Relaxed surfaces of In4Ga2O9 (Cmcm)

Miller indices refer to the conventional cell with roughly a = 10.1 Å, b = 5.8 Å, c = 12.2 Å. A slab's termination, or an adsorbate's site, needn't be the most stable one. Unless it was free, the lattice is the bulk crystal's, which may come from another functional.

A (001) slab (16 Ga, 32 In and 72 O atoms), relaxed in r2SCAN with the first 60 atoms held:
120
Lattice="11.6872 0 0 5.8414 10.1226 0 0 0 26.6922" pbc="T T F"
Ga 1.947 0.001 11.298
Ga 7.79 0.001 11.298
O 2.768 1.688 11.298
In 4.868 1.689 11.298
O 8.612 1.688 11.298
In 10.712 1.689 11.298
Ga 1.947 3.376 11.298
Ga 7.79 3.376 11.298
O 5.918 3.508 11.298
O 11.762 3.508 11.298
O 2.996 4.931 11.298
O 8.84 4.931 11.298
Ga 4.868 5.062 11.298
Ga 10.711 5.062 11.298
O 5.689 6.75 11.298
O 11.532 6.75 11.298
In 7.789 6.75 11.298
In 13.632 6.75 11.298
Ga 4.868 8.437 11.298
Ga 10.711 8.437 11.298
O 8.839 8.569 11.298
O 14.683 8.569 11.298
O 5.917 9.992 11.298
O 11.76 9.992 11.298
O 1.948 0 13.308
O 7.791 0 13.308
O 1.947 3.374 13.308
O 7.791 3.374 13.308
O 4.868 5.061 13.308
O 10.712 5.061 13.308
O 4.868 8.436 13.308
O 10.711 8.436 13.308
O 4.869 1.688 13.384
O 10.713 1.688 13.384
O 7.79 6.749 13.384
O 13.633 6.749 13.384
In 0 0 14.368
In 5.844 0 14.368
In 2.894 1.671 14.368
In 8.738 1.671 14.368
In 5.87 3.39 14.368
In 11.714 3.39 14.368
In 2.921 5.061 14.368
In 8.764 5.061 14.368
In 5.815 6.733 14.368
In 11.659 6.733 14.368
In 8.791 8.451 14.368
In 14.634 8.451 14.368
O 3.896 0 15.427
O 9.739 0 15.427
O 0.974 1.687 15.427
O 6.817 1.687 15.427
O 3.895 3.374 15.351
O 9.739 3.374 15.351
O 6.817 5.061 15.427
O 12.66 5.061 15.427
O 3.894 6.748 15.427
O 9.738 6.748 15.427
O 6.816 8.435 15.351
O 12.66 8.435 15.351
O 9.786 0.007 7.217
O 6.788 1.726 7.216
O 12.631 1.65 7.217
O 3.942 3.369 7.216
O 9.679 3.477 7.242
O 12.641 5.107 7.216
O 4.01 6.749 7.242
O 12.641 8.392 7.216
O 9.679 10.023 7.242
In 2.873 1.711 8.037
In 8.717 1.665 8.037
In 11.729 3.405 8.037
In 2.923 5.01 8.037
In 14.61 8.489 8.037
In 11.728 10.094 8.037
In 11.565 0.211 8.288
In 5.721 3.166 8.286
In 11.927 6.749 8.286
In 8.875 4.87 8.486
In 5.619 6.749 8.486
In 8.875 8.63 8.486
O 7.789 6.75 8.835
O 4.776 1.527 9.246
O 10.619 1.85 9.246
O 13.818 6.749 9.246
O 7.79 0.001 9.291
O 7.653 3.433 9.312
O 13.634 3.376 9.291
O 4.986 4.973 9.312
O 10.73 5.21 9.312
O 10.729 8.29 9.312
O 4.985 8.525 9.311
O 7.653 10.066 9.311
Ga 4.034 0.064 17.321
Ga 1.015 1.479 17.307
Ga 15.457 6.661 17.321
Ga 15.74 9.983 17.307
Ga 6.921 2.016 17.359
Ga 6.752 5.011 17.38
Ga 12.323 5.136 17.359
Ga 9.814 6.779 17.38
In 9.864 3.157 17.511
In 3.584 3.437 17.455
In 12.76 8.736 17.455
O 11.685 0.004 17.566
O 5.873 0.396 17.727
O 2.857 1.48 17.706
O 5.551 3.36 17.697
O 14.25 5.233 17.727
O 11.844 6.994 17.697
O 14.818 8.388 17.706
O 8.792 1.237 17.754
O 12.062 3.126 17.754
O 7.889 3.573 17.751
O 10.491 5.076 17.751
O 5.445 6.322 17.843
O 8.026 6.34 17.755
O 9.331 8.566 17.843
In 7.022 8.078 18.224
O 6.553 8.89 19.92
